Relaxed structures from a DFT study of the reaction Si2Cl6(g) → SiCl3* + SiCl3* (dissociative adsorption) at two bonded surface atoms (bare Si and bare Si) on otherwise H-covered Si(110)

They can include metastable forms, forms that only their symmetry keeps from distorting, and reference structures, such as a clean host or a free molecule. Many lattices were held, and may come from another functional. Learned potentials proposed many of the starting structures, and made any amorphous part.

A slab (6 Cl, 22 H and 62 Si atoms), relaxed in r2SCAN+rVV10 with the first 24 atoms held:
90
Lattice="11.5311 0 0 0 10.8716 0 0 0 25" pbc="T T F"
H 0 0.499 6
H 3.844 0.499 6
H 7.687 0.499 6
H 1.922 3.578 6
H 5.766 3.578 6
H 9.609 3.578 6
H 0 5.934 6
H 3.844 5.934 6
H 7.687 5.934 6
H 1.922 9.014 6
H 5.766 9.014 6
H 9.609 9.014 6
Si 0 1.359 7.217
Si 3.844 1.359 7.217
Si 7.687 1.359 7.217
Si 1.922 2.718 7.217
Si 5.766 2.718 7.217
Si 9.609 2.718 7.217
Si 0 6.795 7.217
Si 3.844 6.795 7.217
Si 7.687 6.795 7.217
Si 1.922 8.154 7.217
Si 5.766 8.154 7.217
Si 9.609 8.154 7.217
Si 3.848 0.007 9.15
Si 7.679 0 9.132
Si 1.929 4.077 9.133
Si 9.606 4.083 9.119
Si 0.002 5.435 9.128
Si 3.847 5.435 9.126
Si 7.68 5.43 9.113
Si 1.928 9.518 9.113
Si 5.76 9.513 9.126
Si 9.605 9.513 9.128
Si 0.002 10.864 9.118
Si 5.76 4.069 9.15
Si 0.003 1.373 11.012
Si 9.604 2.702 11.012
Si 0.005 6.797 11.045
Si 3.846 6.79 11.043
Si 7.675 6.791 11.016
Si 1.931 8.156 11.016
Si 5.761 8.159 11.043
Si 9.601 8.152 11.044
Si 3.851 1.351 11.101
Si 7.672 1.363 11.051
Si 1.933 2.713 11.052
Si 5.755 2.726 11.101
Si 11.526 0.024 12.917
Si 9.609 4.052 12.917
Si -0.001 5.395 12.937
Si 7.695 5.405 12.902
Si 1.909 9.543 12.902
Si 9.605 9.552 12.937
Si 7.671 0.033 12.988
Si 1.934 4.044 12.987
Si 3.822 5.457 12.983
Si 5.783 9.492 12.984
Si 5.742 4.085 13.052
Si 3.864 10.863 13.052
Si 11.511 1.345 14.85
Si 9.624 2.731 14.849
Si 7.767 6.775 14.769
Si 11.505 6.779 14.812
Si 1.833 8.173 14.768
Si 9.627 8.167 14.813
Si 7.692 1.408 14.92
Si 1.911 2.669 14.919
Si 3.783 6.873 14.865
Si 5.817 8.075 14.865
Si 3.845 1.307 15.059
Si 5.758 2.77 15.06
H 7.97 5.843 15.908
H 1.631 9.102 15.91
H 11.455 0.444 16.037
H 9.682 3.632 16.036
H 3.636 5.974 16.044
H 5.966 8.974 16.044
H 7.752 0.505 16.104
H 1.852 3.572 16.104
H 11.527 5.96 16.061
H 9.608 8.987 16.062
Si 3.777 0.148 17.21
Si 5.825 3.936 17.21
Cl 5.95 5.961 17.577
Cl 3.649 8.996 17.579
Cl 5.528 0.554 18.189
Cl 2.134 0.865 18.208
Cl 7.472 3.223 18.203
Cl 4.076 3.53 18.194
